Relaxed surfaces of TiRh3Ga2 (P-3m1)

Miller indices refer to the conventional cell with roughly a = 4.3 Å, c = 5.2 Å. A slab's termination, or an adsorbate's site, needn't be the most stable one. Unless it was free, the lattice is the bulk crystal's, which may come from another functional.

A (0001) slab (8 Ga, 12 Rh and 4 Ti atoms), relaxed in RPBE:
24
Lattice="4.3439 0 0 0 7.5238 0 0 0 25.389" pbc="T T F"
Rh 0 0.039 7.789
Ga 0 2.564 8.249
Ga 2.172 6.216 8.245
Rh 2.172 1.337 9.199
Rh 0 4.959 9.223
Ti 2.172 3.731 9.865
Ti 0 0.019 10.044
Rh 0 2.506 11.009
Rh 2.172 6.264 11.025
Ga 2.172 1.242 11.756
Ga 0 5.02 11.761
Rh 2.172 3.742 12.62
Rh 0 0.019 12.769
Ga 0 2.52 13.633
Ga 2.172 6.266 13.628
Rh 2.172 1.255 14.38
Rh 0 5.021 14.364
Ti 2.172 3.743 15.345
Ti 0 0.031 15.524
Rh 0 2.425 16.19
Rh 2.172 6.327 16.166
Ga 2.172 1.198 17.14
Ga 0 5.069 17.144
Rh 2.172 3.723 17.6

A (0001) slab with CO added as an adsorbate (1 C, 16 Ga, 1 O, 24 Rh and 8 Ti atoms), relaxed in RPBE with the first 34 atoms held:
50
Lattice="4.3439 7.5238 0 -4.3439 7.5238 0 0 0 25.389" pbc="T T F"
Rh 0 0.039 6.539
Rh 0 7.562 6.539
Ga 0 2.564 6.999
Ga -2.172 6.216 6.995
Ga 2.172 6.216 6.995
Ga 0 10.087 6.999
Rh -2.172 8.86 7.949
Rh 2.172 8.86 7.949
Rh 0 4.959 7.973
Rh 0 12.483 7.973
Ti -2.172 11.255 8.615
Ti 2.172 11.255 8.615
Ti 0 0.019 8.794
Ti 0 7.543 8.794
Rh 0 2.506 9.759
Rh -2.172 6.264 9.775
Rh 2.172 6.264 9.775
Rh 0 10.03 9.759
Ga 0 5.02 10.511
Ga -2.172 8.766 10.506
Ga 2.172 8.766 10.506
Ga 0 12.544 10.511
Rh -2.172 11.266 11.37
Rh 2.172 11.266 11.37
Rh 0 0.019 11.519
Rh 0 7.543 11.519
Ga 0 2.52 12.383
Ga -2.172 6.266 12.378
Ga 2.172 6.266 12.378
Ga 0 10.044 12.383
Rh 0 5.021 13.114
Rh -2.172 8.779 13.13
Rh 2.172 8.779 13.13
Rh 0 12.545 13.114
Ti 2.172 3.763 14.038
Ti 2.172 11.269 14.079
Ti 0.009 0.028 14.245
Ti -0.009 7.552 14.245
Rh 0.045 2.436 14.921
Rh -2.172 6.345 14.895
Rh -0.045 9.96 14.921
Rh 2.172 6.325 15.091
Ga -0.121 4.994 15.815
Ga 2.172 8.782 15.847
Ga 0.121 12.518 15.815
Ga -2.172 8.766 15.871
Rh 2.172 3.891 16.419
Rh 2.172 11.21 16.357
C 2.172 5.819 17.099
O 2.172 6.254 18.202

A (0001) slab with CO added as an adsorbate (1 C, 16 Ga, 1 O, 24 Rh and 8 Ti atoms), relaxed in RPBE with the first 34 atoms held:
50
Lattice="4.3439 7.5238 0 -4.3439 7.5238 0 0 0 25.389" pbc="T T F"
Rh 0 0.039 6.539
Rh 0 7.562 6.539
Ga 0 2.564 6.999
Ga -2.172 6.216 6.995
Ga 2.172 6.216 6.995
Ga 0 10.087 6.999
Rh -2.172 8.86 7.949
Rh 2.172 8.86 7.949
Rh 0 4.959 7.973
Rh 0 12.483 7.973
Ti -2.172 11.255 8.615
Ti 2.172 11.255 8.615
Ti 0 0.019 8.794
Ti 0 7.543 8.794
Rh 0 2.506 9.759
Rh -2.172 6.264 9.775
Rh 2.172 6.264 9.775
Rh 0 10.03 9.759
Ga 0 5.02 10.511
Ga -2.172 8.766 10.506
Ga 2.172 8.766 10.506
Ga 0 12.544 10.511
Rh -2.172 11.266 11.37
Rh 2.172 11.266 11.37
Rh 0 0.019 11.519
Rh 0 7.543 11.519
Ga 0 2.52 12.383
Ga -2.172 6.266 12.378
Ga 2.172 6.266 12.378
Ga 0 10.044 12.383
Rh 0 5.021 13.114
Rh -2.172 8.779 13.13
Rh 2.172 8.779 13.13
Rh 0 12.545 13.114
Ti 2.152 3.752 14.054
Ti 2.164 11.27 14.098
Ti -4.32 7.54 14.282
Ti -0.007 7.555 14.277
Rh 0.031 2.441 14.924
Rh -2.171 6.335 14.925
Rh 2.177 6.292 14.899
Rh -0.048 9.991 14.923
Ga 0.048 5.019 15.879
Ga -2.154 8.733 15.915
Ga 2.175 8.738 15.865
Ga -0.015 12.591 15.914
Rh 2.171 11.264 16.34
Rh -2.064 11.189 16.577
C 1.488 3.837 18.339
O 1.04 3.913 19.405
